Relaxed point defects in TiSn7O16 (Immm)

Each is one defect in a periodic cell, named by the atoms that it adds and removes. Nearby atoms may have rearranged, and its site needn't be the most stable one. Unless it was free, the lattice is the bulk crystal's, which may come from another functional.

O in place of one Sn atom (O65Sn27Ti4, charge +1, atomic moments summing to 0.9 μB), loosely relaxed in r2SCAN:
96
Lattice="-6.7075 6.7003 0 6.7075 6.7003 0 0 0 -12.691" pbc="T T T"
O -0.014 2.033 -12.683
O 3.352 5.413 -12.675
O 3.311 8.039 -12.684
Ti -6.584 6.724 -12.632
O 5.313 6.549 -11.403
O -5.391 6.727 -11.334
O -1.293 6.727 -11.19
O 1.229 6.741 -11.159
Sn -0.015 10.04 -11.19
O -2.05 3.341 -11.071
O 2.048 3.338 -11.077
Sn 0.004 3.385 -11.146
Sn -3.368 6.725 -11.114
Sn 3.25 6.735 -11.111
O -2.041 10.094 -11.087
O 2.02 10.098 -11.065
Sn -0.057 6.725 -9.563
O -0.134 2.022 -9.525
Sn -3.363 3.375 -9.476
O -0.001 4.665 -9.521
O -3.358 5.416 -9.518
O 3.321 5.406 -9.528
O -3.309 8.021 -9.523
O 3.4 8.009 -9.508
O -0.01 8.85 -9.524
Sn -3.34 10.054 -9.479
O -0.214 11.473 -9.362
O -0.397 12.851 -9.133
O 5.488 6.377 -8.006
O 1.258 6.749 -7.968
O 2.072 3.338 -7.862
O -2.066 3.365 -7.869
Sn 0.012 3.365 -7.916
Sn -3.342 6.718 -7.927
O -1.305 6.732 -7.937
Sn 3.274 6.69 -7.943
O -5.355 6.827 -7.863
O 2.058 10.058 -7.86
O -2.071 10.03 -7.837
Sn -0.004 9.992 -7.833
O -0.046 2.027 -6.363
O 3.368 5.36 -6.385
O 3.444 8.027 -6.408
Ti -3.323 3.38 -6.334
O 0.011 4.655 -6.345
O -3.325 5.353 -6.348
Sn -6.606 6.694 -6.305
Sn -0.001 6.678 -6.334
O -3.337 8.052 -6.334
O -0.002 8.708 -6.292
Ti -3.348 10.04 -6.329
O 0.04 11.352 -6.318
O 2.093 10.032 -4.853
Sn 0.005 3.337 -4.769
O -2.07 3.355 -4.847
O 2.076 3.351 -4.847
Sn -3.319 6.707 -4.762
O 1.338 6.696 -4.773
Sn 3.39 6.707 -4.799
O 5.438 6.686 -4.78
O -2.069 10.066 -4.844
O -5.362 6.71 -4.702
O -1.28 6.683 -4.739
Sn 0.014 10.044 -4.742
O 0 2.052 -3.185
Sn -3.349 3.359 -3.201
Sn 3.356 3.372 -3.202
O 0.012 4.648 -3.18
O -3.324 5.401 -3.174
O 3.356 5.414 -3.192
O -3.313 8.024 -3.176
O 3.364 8.015 -3.202
O 0.013 8.738 -3.166
O 0.016 11.351 -3.18
Sn 0.05 6.691 -3.15
Sn 6.7 6.702 -3.12
Sn -0.006 3.34 -1.578
O -2.05 3.352 -1.597
O 2.046 3.367 -1.596
Sn -3.348 6.717 -1.582
Sn 3.401 6.727 -1.587
O -2.048 10.083 -1.599
Sn 0 10.065 -1.582
O 2.051 10.063 -1.601
O -5.4 6.713 -1.545
O -1.262 6.699 -1.529
O 1.308 6.7 -1.505
O 5.435 6.71 -1.534
Sn -3.359 3.373 0.001
Sn 3.353 3.365 -0.004
O 0.003 4.723 -0.013
O -3.31 5.401 0
Ti -0.026 6.701 -0.049
O -3.307 8.035 -0.01
O -0.005 8.698 -0.029
O 0.018 11.389 -0.01

Ti in place of one O atom (O63Sn28Ti5, charge +2, atomic moments summing to 1.8 μB), loosely relaxed in r2SCAN:
96
Lattice="-6.7075 6.7003 0 6.7075 6.7003 0 0 0 -12.691" pbc="T T T"
O -5.426 6.659 -11.174
O -1.278 6.713 -11.199
O 1.283 6.665 -11.165
O 5.419 6.737 -11.194
O -2.037 3.302 -11.098
Sn 0.014 3.366 -11.131
O 2.062 3.39 -11.081
Sn -3.351 6.665 -11.126
Sn 3.353 6.693 -11.127
O -2.028 10.013 -11.119
Sn 0.015 10.077 -11.13
O 2.059 10.092 -11.071
Sn -0.025 6.705 -9.571
Sn 6.666 6.731 -9.577
O 0.04 2.057 -9.545
Sn -3.32 3.32 -9.499
O -0.053 4.648 -9.49
O -3.242 5.37 -9.498
O 3.448 5.374 -9.526
O -3.352 7.997 -9.55
O 3.334 7.979 -9.506
O 0.014 8.759 -9.536
Sn -3.305 10.032 -9.524
O -0.115 11.39 -9.497
O -5.35 6.622 -8.053
Sn -3.307 6.735 -7.958
O 1.281 6.68 -7.969
Sn -0.046 10.04 -7.953
Sn 0.12 3.372 -7.916
O 2.151 3.377 -7.87
Sn 3.287 6.621 -7.945
O -1.297 6.774 -7.929
O 2.022 10.118 -7.924
O 5.368 6.951 -7.818
O -2.067 9.994 -7.844
O -2.159 3.196 -7.714
Ti -1.515 1.811 -6.345
O 0.013 4.728 -6.346
O 3.372 5.325 -6.346
O -3.417 5.39 -6.346
Sn -6.403 6.626 -6.347
Sn 0.014 6.744 -6.346
O -3.46 8.023 -6.347
O 3.257 8.006 -6.346
O 0.09 8.771 -6.346
Ti -3.328 10.041 -6.346
Ti 3.023 10.249 -6.347
O 0.029 11.354 -6.347
O -2.158 3.196 -4.977
O 5.368 6.952 -4.874
Sn 0.12 3.374 -4.775
O 2.152 3.376 -4.823
O -1.297 6.775 -4.763
O -2.068 9.995 -4.849
O 2.022 10.118 -4.769
Sn 3.287 6.621 -4.747
Sn -3.307 6.736 -4.735
O 1.281 6.679 -4.723
Sn -0.046 10.04 -4.741
O -5.35 6.622 -4.64
Sn -3.32 3.321 -3.194
O -0.053 4.648 -3.201
O -3.244 5.37 -3.195
O 3.447 5.374 -3.166
O 3.332 7.979 -3.186
O 0.014 8.759 -3.157
Sn -3.305 10.032 -3.168
O -0.114 11.39 -3.196
O 0.043 2.057 -3.147
Sn -0.025 6.705 -3.121
Sn 6.666 6.732 -3.117
O -3.353 7.997 -3.143
O -2.038 3.303 -1.595
Sn 0.013 3.367 -1.561
O 2.062 3.391 -1.611
Sn -3.351 6.666 -1.567
Sn 3.353 6.693 -1.565
O -2.028 10.014 -1.574
Sn 0.015 10.077 -1.563
O 2.058 10.093 -1.622
O -5.426 6.659 -1.519
O -1.278 6.713 -1.494
O 1.283 6.665 -1.527
O 5.419 6.738 -1.499
O 0.057 2.004 -0.001
O -0.007 4.705 0
O -3.332 5.361 -0.001
O 3.375 5.379 -0.001
Ti -6.667 6.72 -0.001
Ti 0.017 6.723 -0.001
O -3.392 7.99 -0.001
O 3.303 8.009 -0.001
O 0.06 8.708 -0.001
Sn -3.36 10.033 -0.001
Sn 3.346 10.033 -0.001
O 0.001 11.413 -0.001

Ti in place of one O atom (O63Sn28Ti5, charge +4), loosely relaxed in r2SCAN:
96
Lattice="-6.7075 6.7003 0 6.7075 6.7003 0 0 0 -12.691" pbc="T T T"
Sn -3.329 3.367 -12.683
O -3.352 5.396 -12.675
O 3.354 5.398 -12.677
O -0.021 11.41 -12.663
O 0.052 2.012 -12.646
O -0.026 4.709 -12.614
O -5.453 6.676 -11.166
O 1.265 6.687 -11.162
Sn 3.32 6.753 -11.152
O 5.378 6.761 -11.215
O -2.012 9.97 -11.151
Sn 0.045 3.337 -11.068
Sn -3.388 6.736 -11.146
O -1.329 6.747 -11.117
Sn 0.023 9.988 -11.149
O 2.042 10.025 -11.113
O -2.02 3.256 -11.038
O 2.1 3.4 -11.038
O -3.422 5.348 -9.646
Sn 6.592 6.592 -9.632
Sn 0.014 6.655 -9.557
Sn -3.182 10.205 -9.566
O 3.436 5.479 -9.522
O 3.349 8.002 -9.49
O 0.01 8.714 -9.502
Sn 3.288 9.992 -9.529
O -0.1 11.291 -9.522
O 0.299 1.937 -9.385
O -0.057 4.58 -9.423
O -3.521 8.03 -9.396
O -5.38 6.513 -7.953
Ti -4.743 8.303 -8.042
O 2.101 3.456 -7.884
O -1.28 6.706 -7.916
O 1.295 6.665 -7.92
Sn 3.317 6.723 -7.919
O 5.393 6.775 -7.94
Sn -0.002 10.006 -7.922
Sn -0.235 3.359 -7.767
O -2.241 3.696 -7.838
Sn -3.091 5.973 -7.835
O -2.088 10.062 -7.84
O 2.053 10.101 -7.841
O -3.596 7.949 -6.59
O 3.32 8.044 -6.356
Ti 3.443 3.55 -6.274
O -0.04 4.711 -6.252
O 3.385 5.404 -6.314
Sn 6.615 6.626 -6.319
Sn 0.024 6.744 -6.299
O 0.016 8.755 -6.325
O -0.063 11.332 -6.326
Ti 3.203 9.936 -6.211
O -3.478 5.262 -6.082
O -2.081 3.251 -4.852
O 2.06 3.325 -4.894
O -5.468 6.835 -4.786
O -1.366 6.802 -4.768
O 5.357 6.807 -4.751
O -2.109 9.998 -4.84
O 2.034 9.987 -4.768
Sn -0.014 3.422 -4.686
O 1.286 6.717 -4.703
Sn -3.414 6.777 -4.736
Sn 3.317 6.763 -4.71
Sn -0.033 10.04 -4.728
Sn 3.309 3.369 -3.17
O -3.381 5.422 -3.187
O 3.358 5.406 -3.187
O -3.415 8.037 -3.157
O -0.037 11.393 -3.199
Sn -0.036 0.043 -3.126
O 0.008 2.092 -3.148
Sn -3.342 3.381 -3.148
O -0.049 4.696 -3.132
Sn -0.058 6.736 -3.109
O 3.328 8.034 -3.13
O -0.029 8.771 -3.146
O -2.038 3.373 -1.576
O 2.019 3.411 -1.592
Sn -3.384 6.692 -1.566
Sn 3.32 6.698 -1.561
O -2.064 10.065 -1.607
Sn -0.006 10.096 -1.559
O 2.044 10.109 -1.582
Sn -0.01 3.387 -1.504
O -5.45 6.698 -1.519
O -1.322 6.706 -1.485
O 1.242 6.675 -1.493
O 5.405 6.733 -1.503
Ti 0 0.004 -0.036
Sn 3.334 3.369 -0.022
Ti -0.025 6.703 -0.007
O -3.419 8.034 -0.006
O 3.305 8.039 -0.019
O 0.004 8.688 -0.028

Ti in place of one O atom (O63Sn28Ti5, charge +6), loosely relaxed in r2SCAN:
96
Lattice="-6.7075 6.7003 0 6.7075 6.7003 0 0 0 -12.691" pbc="T T T"
O -0.012 11.447 -12.675
Sn -0.012 3.469 -11.323
O -1.288 6.613 -11.185
Sn -3.358 6.715 -11.16
O 1.269 6.695 -11.242
Sn 3.34 6.669 -11.161
Sn -0.028 10.012 -11.178
O 2.018 9.979 -11.159
O 1.987 3.195 -11.098
O -2.012 3.318 -11.071
O 5.432 6.748 -11.141
O -5.435 6.874 -11.138
O -2.077 10.069 -11.097
O 0.135 4.544 -9.618
O -3.53 5.35 -9.588
Sn 0.039 6.7 -9.636
O 3.297 7.995 -9.582
Sn 3.276 10.016 -9.571
Sn 0.036 13.231 -9.617
Sn 3.309 3.311 -9.543
O 3.257 5.359 -9.522
O -3.26 7.957 -9.478
O -0.075 8.711 -9.544
O 0.091 11.27 -9.518
O 5.379 6.754 -8.103
O -1.222 6.325 -7.982
Sn -3.253 6.536 -8.008
O 1.27 6.682 -7.954
Sn 3.294 6.748 -8.01
Sn 0.025 9.967 -7.973
O -2.128 3.353 -7.949
Sn -0.219 3.79 -7.856
O -5.434 6.991 -7.864
O 2.062 9.978 -7.865
O -2.086 10.129 -7.94
O 1.939 3.159 -7.82
Ti 1.714 1.838 -6.461
O -3.207 8.002 -6.451
O -0.182 2.122 -6.421
O -3.417 5.323 -6.389
O 3.395 5.424 -6.378
Sn 6.417 6.574 -6.404
O 3.413 8.03 -6.393
O -0.167 8.76 -6.368
Ti 3.264 9.981 -6.361
O -0.103 11.304 -6.4
Sn 0.008 6.774 -6.334
Ti -2.95 10.347 -6.339
O 0.14 4.74 -6.195
O 2.093 3.11 -5.096
O -5.407 7.001 -5.06
O -2.164 3.406 -4.852
O 2.061 9.981 -4.892
Sn -3.297 6.578 -4.773
O -1.295 6.652 -4.761
O 1.294 6.848 -4.765
Sn 0.043 10.038 -4.756
O -2.046 10.138 -4.781
Sn -0.178 3.437 -4.698
O 5.361 6.69 -4.732
Sn 3.306 6.77 -4.745
O -3.388 7.97 -3.258
O 0.112 11.419 -3.252
Sn 0.015 0.041 -3.168
O 0.004 2.069 -3.242
O 0.093 4.697 -3.187
O -3.518 5.37 -3.196
O 3.237 5.363 -3.245
O 3.384 8.004 -3.158
O -0.054 8.794 -3.18
Sn -3.382 10.012 -3.185
Sn 3.292 10.031 -3.178
Sn 0.004 6.754 -3.136
O 2.031 3.283 -1.621
O -2.055 3.405 -1.648
Sn -0.012 3.365 -1.62
Sn -3.382 6.684 -1.59
O -1.315 6.687 -1.564
Sn 3.327 6.657 -1.59
O 5.418 6.671 -1.558
O 2.014 10.016 -1.597
O -2.054 10.108 -1.641
Sn -0.016 10.124 -1.588
O -5.452 6.759 -1.532
O 1.266 6.76 -1.521
O -0.073 2.023 -0.054
O 0.02 4.756 -0.124
Ti 6.637 6.728 -0.072
Ti -0.039 6.772 -0.068
O -0.088 8.719 -0.053
O 3.332 5.347 -0.018
O -3.411 5.369 -0.009
O -3.313 8.003 -0.035
O 3.412 7.984 -0.032
Sn -3.348 10.019 -0.029
Sn 3.358 10.02 -0.033

Ti in place of one O atom (O63Sn28Ti5, charge +3, atomic moments summing to 0.9 μB), loosely relaxed in r2SCAN:
96
Lattice="-6.7075 6.7003 0 6.7075 6.7003 0 0 0 -12.691" pbc="T T T"
O -3.338 5.357 -12.686
O 3.38 5.376 -12.687
Sn -3.357 10.03 -12.689
Sn 3.346 10.03 -12.687
Sn 0.018 3.359 -11.154
O -5.422 6.678 -11.164
O -1.28 6.724 -11.206
O 1.291 6.686 -11.177
O 5.428 6.748 -11.174
O -2.032 3.294 -11.091
O 2.063 3.372 -11.075
Sn -3.347 6.664 -11.124
Sn 3.363 6.695 -11.127
O -2.02 10.018 -11.114
Sn 0.017 10.092 -11.134
O 2.059 10.083 -11.069
Sn -0.023 0.05 -9.571
O -0.049 4.69 -9.553
Sn -0.022 6.74 -9.593
O 0.039 2.09 -9.497
O -3.253 5.359 -9.482
O 3.443 5.365 -9.53
O -3.348 7.991 -9.544
O 3.346 7.972 -9.486
O 0.034 8.776 -9.534
Sn -3.294 10.023 -9.526
Sn 3.388 10.011 -9.51
O -0.077 11.401 -9.479
Sn 0.161 3.485 -7.981
O 1.271 6.647 -7.973
O -5.362 6.681 -8.012
Sn -3.308 6.735 -7.955
Sn -0.028 10.035 -7.952
O 2.151 3.361 -7.863
Sn 3.277 6.591 -7.947
O -1.295 6.761 -7.941
O 2.082 10.096 -7.905
O 5.371 6.95 -7.791
O -2.06 10.004 -7.842
O -2.005 3.125 -7.717
Ti -1.64 1.844 -6.366
O -0.004 4.703 -6.367
Sn 0.002 6.741 -6.351
O 3.386 5.32 -6.342
O -3.416 5.39 -6.342
Sn -6.466 6.603 -6.348
O -3.419 8.027 -6.345
O 3.213 7.998 -6.338
O 0.099 8.768 -6.347
Ti -3.305 10.011 -6.336
Ti 2.973 10.273 -6.271
O 0.058 11.331 -6.342
O -2.205 3.209 -4.981
O 5.381 6.989 -4.924
Sn 0.128 3.331 -4.794
O 2.152 3.369 -4.829
O -1.302 6.763 -4.77
O -2.077 9.998 -4.84
Sn 3.274 6.596 -4.742
O -5.369 6.684 -4.679
Sn -3.313 6.74 -4.729
O 1.271 6.661 -4.736
Sn -0.068 10.022 -4.729
O 1.991 10.131 -4.732
O 0.022 2.053 -3.156
O -0.057 4.63 -3.231
O -3.274 5.368 -3.198
O 3.455 5.367 -3.164
O 3.343 7.971 -3.2
O 0.007 8.749 -3.153
Sn -3.321 10.025 -3.158
Sn 3.38 10.016 -3.168
O -0.112 11.396 -3.205
Sn -0.027 0.033 -3.11
Sn -0.03 6.689 -3.127
O -3.358 7.994 -3.141
O -2.04 3.308 -1.59
Sn 0.008 3.375 -1.572
O 2.054 3.387 -1.606
Sn -3.346 6.664 -1.562
Sn 3.357 6.69 -1.562
O -2.033 10.016 -1.576
Sn 0.006 10.077 -1.561
O 2.05 10.081 -1.611
O -5.421 6.663 -1.517
O -1.278 6.701 -1.502
O 1.285 6.663 -1.537
O 5.423 6.734 -1.501
O 0.049 2.003 -0.011
O -0.005 4.707 -0.008
Ti -6.669 6.723 -0.004
Ti 0.024 6.731 -0.009
O -3.387 7.989 0.001
O 3.317 8.007 -0.001
O 0.055 8.714 0
O 0.003 11.422 -0.002

Ti in place of one O atom (O63Sn28Ti5, charge +1, atomic moments summing to 0.9 μB), loosely relaxed in r2SCAN:
96
Lattice="-6.7075 6.7003 0 6.7075 6.7003 0 0 0 -12.691" pbc="T T T"
O -5.432 6.655 -11.179
O -1.281 6.728 -11.2
O 1.274 6.662 -11.174
O 5.41 6.747 -11.196
O -2.039 3.28 -11.099
Sn 0.01 3.365 -11.121
O 2.057 3.383 -11.083
Sn -3.357 6.665 -11.125
Sn 3.346 6.692 -11.131
O -2.04 10.006 -11.121
Sn 0.005 10.076 -11.129
O 2.052 10.118 -11.075
Sn -0.023 6.72 -9.573
Sn 6.654 6.732 -9.567
O -3.348 7.994 -9.551
O 0.058 2.059 -9.539
O -0.05 4.656 -9.483
O -3.17 5.358 -9.52
O 3.411 5.369 -9.538
O 3.28 7.985 -9.533
O 0.017 8.776 -9.528
Sn -3.31 10.028 -9.517
Sn 3.379 10.016 -9.495
O -0.155 11.39 -9.52
O -5.292 6.48 -8.147
Sn 3.283 6.628 -7.956
Sn -3.285 6.712 -7.969
O 1.282 6.71 -7.974
Sn 0.085 3.383 -7.883
O 2.141 3.372 -7.865
O -1.287 6.809 -7.932
O 5.313 6.961 -7.897
Sn -0.035 10.091 -7.942
O 2.032 10.118 -7.912
O -2.069 9.994 -7.841
O -2.151 3.181 -7.729
Ti -1.424 1.668 -6.344
Ti 3.356 3.352 -6.347
O 0.01 4.794 -6.348
O 3.344 5.328 -6.346
O -3.374 5.374 -6.346
Sn -6.207 6.697 -6.348
Sn 0.023 6.791 -6.347
O -3.519 7.993 -6.346
O 3.293 8.002 -6.347
O 0.086 8.806 -6.346
Ti 3.104 10.208 -6.343
O 0.026 11.408 -6.346
O -2.159 3.18 -4.964
O -2.069 9.994 -4.851
Sn 0.087 3.379 -4.812
O 2.143 3.373 -4.827
O -1.288 6.809 -4.762
O 5.312 6.964 -4.795
Sn -0.037 10.09 -4.751
O 2.029 10.12 -4.779
Sn 3.282 6.628 -4.737
Sn -3.285 6.712 -4.724
O 1.282 6.71 -4.72
O -5.293 6.484 -4.547
O 0.062 2.058 -3.151
O -0.051 4.655 -3.212
O -3.173 5.358 -3.173
O 3.412 5.37 -3.155
O 3.277 7.985 -3.16
O 0.016 8.776 -3.165
Sn -3.31 10.028 -3.175
Sn 3.378 10.016 -3.195
O -0.156 11.39 -3.173
Sn -0.024 6.719 -3.121
Sn 6.655 6.732 -3.126
O -3.349 7.994 -3.14
O -2.04 3.282 -1.593
Sn 0.01 3.366 -1.571
O 2.057 3.385 -1.61
Sn -3.357 6.665 -1.567
Sn 3.346 6.691 -1.562
O -2.04 10.007 -1.571
Sn 0.004 10.076 -1.563
O 2.051 10.118 -1.617
O -5.432 6.653 -1.513
O -1.281 6.727 -1.493
O 1.273 6.66 -1.52
O 5.41 6.747 -1.496
O 0.057 2.006 -0.001
O -0.019 4.701 0
O -3.317 5.361 0
O 3.367 5.375 -0.001
Ti -6.674 6.725 -0.001
Ti 0.01 6.72 -0.001
O -3.398 7.987 -0.001
O 3.284 8.009 -0.001
O 0.06 8.71 -0.001
Sn -3.368 10.028 0
Sn 3.344 10.033 0
O -0.019 11.413 -0.001

Ti in place of one O atom (O63Sn28Ti5, charge +5, atomic moments summing to 0.7 μB), loosely relaxed in r2SCAN:
96
Lattice="-6.7075 6.7003 0 6.7075 6.7003 0 0 0 -12.691" pbc="T T T"
Sn -0.021 3.474 -11.273
Sn -3.363 6.714 -11.161
O -1.296 6.651 -11.202
O 1.268 6.716 -11.247
Sn 3.335 6.673 -11.16
O 5.425 6.737 -11.152
O -5.44 6.839 -11.162
O 2.013 10.003 -11.159
Sn -0.031 10.064 -11.175
O 1.993 3.23 -11.097
O -2.034 3.338 -11.078
O -2.077 10.08 -11.104
O 0.103 4.642 -9.61
O -3.516 5.363 -9.586
Sn 0.025 6.727 -9.631
O 3.322 8.002 -9.586
O -0.054 8.746 -9.575
Sn 3.267 10.027 -9.566
Sn 0.028 13.318 -9.599
O 3.259 5.361 -9.516
O -3.316 7.968 -9.493
Sn -3.388 10.013 -9.543
O 0.085 11.328 -9.505
O 5.373 6.748 -8.066
Sn -0.185 3.48 -8.008
O -1.26 6.546 -8.004
Sn -3.266 6.553 -8.001
O 1.281 6.735 -7.968
Sn 3.296 6.761 -8.007
Sn 0.035 9.964 -7.976
O -2.058 10.117 -7.955
O -2.175 3.4 -7.93
O 2.051 9.98 -7.87
O -5.409 6.983 -7.816
O 2.056 3.113 -7.731
Ti 1.748 1.814 -6.362
O -0.16 2.041 -6.363
O 0.037 4.652 -6.38
O -3.415 5.323 -6.387
O 3.399 5.421 -6.391
Sn 6.438 6.554 -6.385
Sn -0.003 6.715 -6.375
O -3.183 7.985 -6.385
O 3.415 8.031 -6.38
O -0.136 8.735 -6.363
Ti 3.282 9.988 -6.368
Ti -2.951 10.343 -6.372
O -0.103 11.289 -6.394
O 2.07 3.141 -5.043
O -5.386 6.959 -5.007
O 2.056 9.993 -4.884
O -2.173 3.409 -4.846
Sn -3.273 6.548 -4.76
O -1.272 6.589 -4.766
O 1.291 6.76 -4.796
Sn 3.306 6.753 -4.752
Sn 0.037 10.021 -4.762
O -2.058 10.128 -4.794
Sn -0.184 3.48 -4.744
O 5.36 6.665 -4.723
O -0.016 2.088 -3.262
O -3.363 7.963 -3.257
O 0.096 11.412 -3.251
Sn 0.014 0.049 -3.165
O 0.086 4.692 -3.189
O -3.499 5.36 -3.174
O 3.247 5.362 -3.236
O 3.354 7.996 -3.169
O -0.046 8.778 -3.185
Sn -3.384 10.01 -3.193
Sn 3.283 10.022 -3.181
Sn 0.018 6.744 -3.143
O 2.027 3.282 -1.626
O -2.063 3.386 -1.649
Sn -0.02 3.357 -1.615
Sn -3.375 6.695 -1.589
O -1.307 6.695 -1.567
Sn 3.331 6.661 -1.591
O 5.417 6.693 -1.558
O 2.011 10.016 -1.594
O -2.059 10.097 -1.642
Sn -0.019 10.119 -1.594
O -5.449 6.771 -1.536
O 1.27 6.755 -1.524
O 0.009 4.749 -0.108
Ti 6.644 6.746 -0.058
Ti -0.038 6.779 -0.059
O -0.068 2.033 -0.033
O -3.405 5.376 -0.017
O 3.333 5.352 -0.021
O -3.325 8.01 -0.034
O 3.404 7.989 -0.032
O -0.083 8.735 -0.045
Sn -3.358 10.026 -0.03
Sn 3.357 10.026 -0.031
O -0.018 11.458 -0.007

Sn in place of one O atom (O63Sn29Ti4, charge +2), loosely relaxed in r2SCAN:
96
Lattice="-6.7075 6.7003 0 6.7075 6.7003 0 0 0 -12.691" pbc="T T T"
O 0.023 1.939 -12.677
O -0.002 4.64 -12.683
O 3.434 5.451 -12.685
O -0.018 11.395 -12.613
O 1.335 6.648 -11.181
O -1.095 6.694 -11.175
O 5.414 6.746 -11.199
O -2.065 3.292 -11.091
Sn -0.003 3.311 -11.107
O 2.071 3.333 -11.096
Sn -4.663 5.738 -11.107
Sn 3.343 6.746 -11.108
Sn -2.828 7.631 -11.113
O -2.132 9.729 -11.094
Sn -0.061 9.934 -11.108
O 2.032 10.26 -11.087
O 0.026 2.009 -9.519
O 0.019 4.596 -9.515
O 3.423 5.442 -9.528
Sn 0.109 6.628 -9.513
Sn 6.616 6.662 -9.509
O 3.318 8.001 -9.503
O 0.035 8.681 -9.509
O -0.138 11.26 -9.529
Sn -3.292 3.304 -9.408
Sn 3.28 3.468 -9.368
O -3.44 5.314 -9.438
O -3.33 8.172 -9.221
O -1.294 6.634 -7.975
Sn -0.008 3.313 -7.887
O -5.425 6.638 -7.935
O 1.33 6.649 -7.903
Sn -3.358 6.661 -7.87
Sn 3.351 6.706 -7.865
O 5.376 6.702 -7.923
Sn -0.012 10.005 -7.895
O -2.053 3.306 -7.814
O 2.031 3.437 -7.778
O 2.065 10.001 -7.834
O -2.079 10.117 -7.801
O 0.011 1.998 -6.331
O -0.04 4.635 -6.325
O -3.354 5.326 -6.321
O 3.362 5.352 -6.323
Sn -0.027 6.66 -6.336
O -3.358 8.047 -6.332
O 3.346 8.048 -6.324
O -0.029 8.694 -6.339
Ti -3.349 10.044 -6.304
Ti 3.326 10.036 -6.309
O 0.006 11.328 -6.332
Sn -0.004 13.361 -6.337
O -2.084 3.319 -4.824
Sn -0.008 3.32 -4.765
O 2.067 3.349 -4.823
O -5.392 6.675 -4.765
Sn -3.362 6.703 -4.778
Sn 3.336 6.689 -4.774
O -2.069 10.042 -4.821
Sn -0.01 10.012 -4.762
O 2.054 10.02 -4.834
O -1.333 6.69 -4.746
O 1.281 6.69 -4.741
O 5.397 6.681 -4.745
O 0.027 2.009 -3.165
O -0.048 4.635 -3.18
O -3.391 5.378 -3.183
O 3.335 5.397 -3.183
Sn -6.676 6.67 -3.194
Sn -0.041 6.675 -3.162
O -3.383 7.996 -3.176
O 3.326 8 -3.184
O -0.043 8.72 -3.152
Sn -3.344 10.045 -3.218
Sn 3.335 10.037 -3.22
O 0.036 11.336 -3.17
O 2.014 3.467 -1.651
O -2.029 3.3 -1.629
Sn -0.002 3.327 -1.598
Sn -3.399 6.668 -1.612
Sn 3.276 6.705 -1.625
O 5.352 6.705 -1.601
Sn 0.005 10.039 -1.571
O 2.044 9.988 -1.6
O -2.033 10.19 -1.618
O -1.294 6.63 -1.479
O -5.506 6.658 -1.462
O 1.259 6.662 -1.528
O -3.314 8.195 -0.311
Sn -3.299 3.3 -0.054
Sn 3.292 3.483 -0.089
O -3.466 5.308 -0.082
Ti 0.027 6.612 -0.055
Ti 6.437 6.721 -0.149
O 3.338 8.004 -0.021
O 0.002 8.675 -0.009

Sn in place of one O atom (O63Sn29Ti4, charge +4), loosely relaxed in r2SCAN:
96
Lattice="-6.7075 6.7003 0 6.7075 6.7003 0 0 0 -12.691" pbc="T T T"
O -3.422 5.432 -12.55
O 0.032 11.361 -12.547
Sn -5.129 5.433 -11.236
O 1.318 6.69 -11.195
O -1.083 6.763 -11.164
O 5.469 6.77 -11.188
O -2.041 3.332 -11.092
Sn 0.015 3.381 -11.11
O 2.048 3.399 -11.098
Sn 3.343 6.723 -11.117
Sn -2.957 7.128 -11.077
O -2.148 9.753 -11.084
Sn -0.154 9.758 -11.13
O 2.021 10.127 -11.119
O -3.442 5.463 -9.697
O 0.04 11.349 -9.675
O 0.025 2.068 -9.528
O 0.004 4.64 -9.517
O 3.433 5.436 -9.535
Sn 0.112 6.651 -9.503
O 3.361 8.004 -9.52
O 0.054 8.701 -9.465
Sn -3.274 3.329 -9.44
Sn 3.298 3.422 -9.429
Sn 6.517 6.78 -9.443
O -3.49 8.064 -9.434
O -5.463 6.639 -7.978
O -1.336 6.668 -8.008
Sn 0.011 3.379 -7.887
Sn -3.399 6.68 -7.896
O 1.307 6.662 -7.899
Sn 3.314 6.707 -7.874
O 5.336 6.703 -7.87
O -2.051 10.093 -7.889
Sn 0.021 10.078 -7.917
O 2.089 10.12 -7.908
O -2.049 3.385 -7.847
O 2.063 3.409 -7.824
O 0.005 2.036 -6.354
O -3.374 8.06 -6.373
O 0.004 8.744 -6.372
Ti -3.357 3.359 -6.303
Ti 3.367 3.367 -6.316
O -0.024 4.681 -6.327
O -3.374 5.359 -6.343
O 3.359 5.358 -6.327
Sn -0.056 6.712 -6.341
Sn 6.695 6.701 -6.316
O 3.326 8.079 -6.349
O -0.003 11.369 -6.342
O 2.09 3.347 -4.835
O -2.078 3.357 -4.837
Sn 0.013 3.35 -4.778
O -5.394 6.712 -4.764
Sn -3.369 6.738 -4.783
O -1.35 6.742 -4.752
O 1.272 6.725 -4.754
Sn 3.323 6.723 -4.779
O -2.062 10.03 -4.83
Sn -0.001 10.034 -4.776
O 2.065 10.065 -4.841
O 5.387 6.722 -4.739
O 0.026 2.047 -3.166
Sn -3.367 3.371 -3.22
O -0.015 4.678 -3.2
O -3.396 5.414 -3.169
O 3.347 5.403 -3.186
Sn -6.677 6.7 -3.199
Sn -0.057 6.715 -3.18
O 3.307 8.03 -3.166
O 0.009 8.753 -3.152
Sn -3.326 10.059 -3.209
O 0.013 11.361 -3.169
O -3.392 8.012 -3.141
O -2.014 3.392 -1.628
Sn 0.024 3.395 -1.625
O 2.048 3.407 -1.611
Sn -3.407 6.687 -1.587
Sn 3.285 6.694 -1.625
O 5.354 6.73 -1.618
O -2.026 10.08 -1.564
Sn 0.028 10.069 -1.583
O -1.316 6.659 -1.464
O 1.26 6.661 -1.547
O 2.08 10.118 -1.549
O -5.513 6.657 -1.436
Ti 6.418 6.88 -0.179
Ti 0.083 6.628 -0.09
O 0.034 8.646 -0.079
O -0.009 2.015 -0.009
Sn -3.244 3.303 -0.044
Sn 3.314 3.414 -0.032
O -0.001 4.682 -0.004
O 3.447 5.425 0
O -3.486 8.049 -0.047
O 3.403 7.998 -0.025
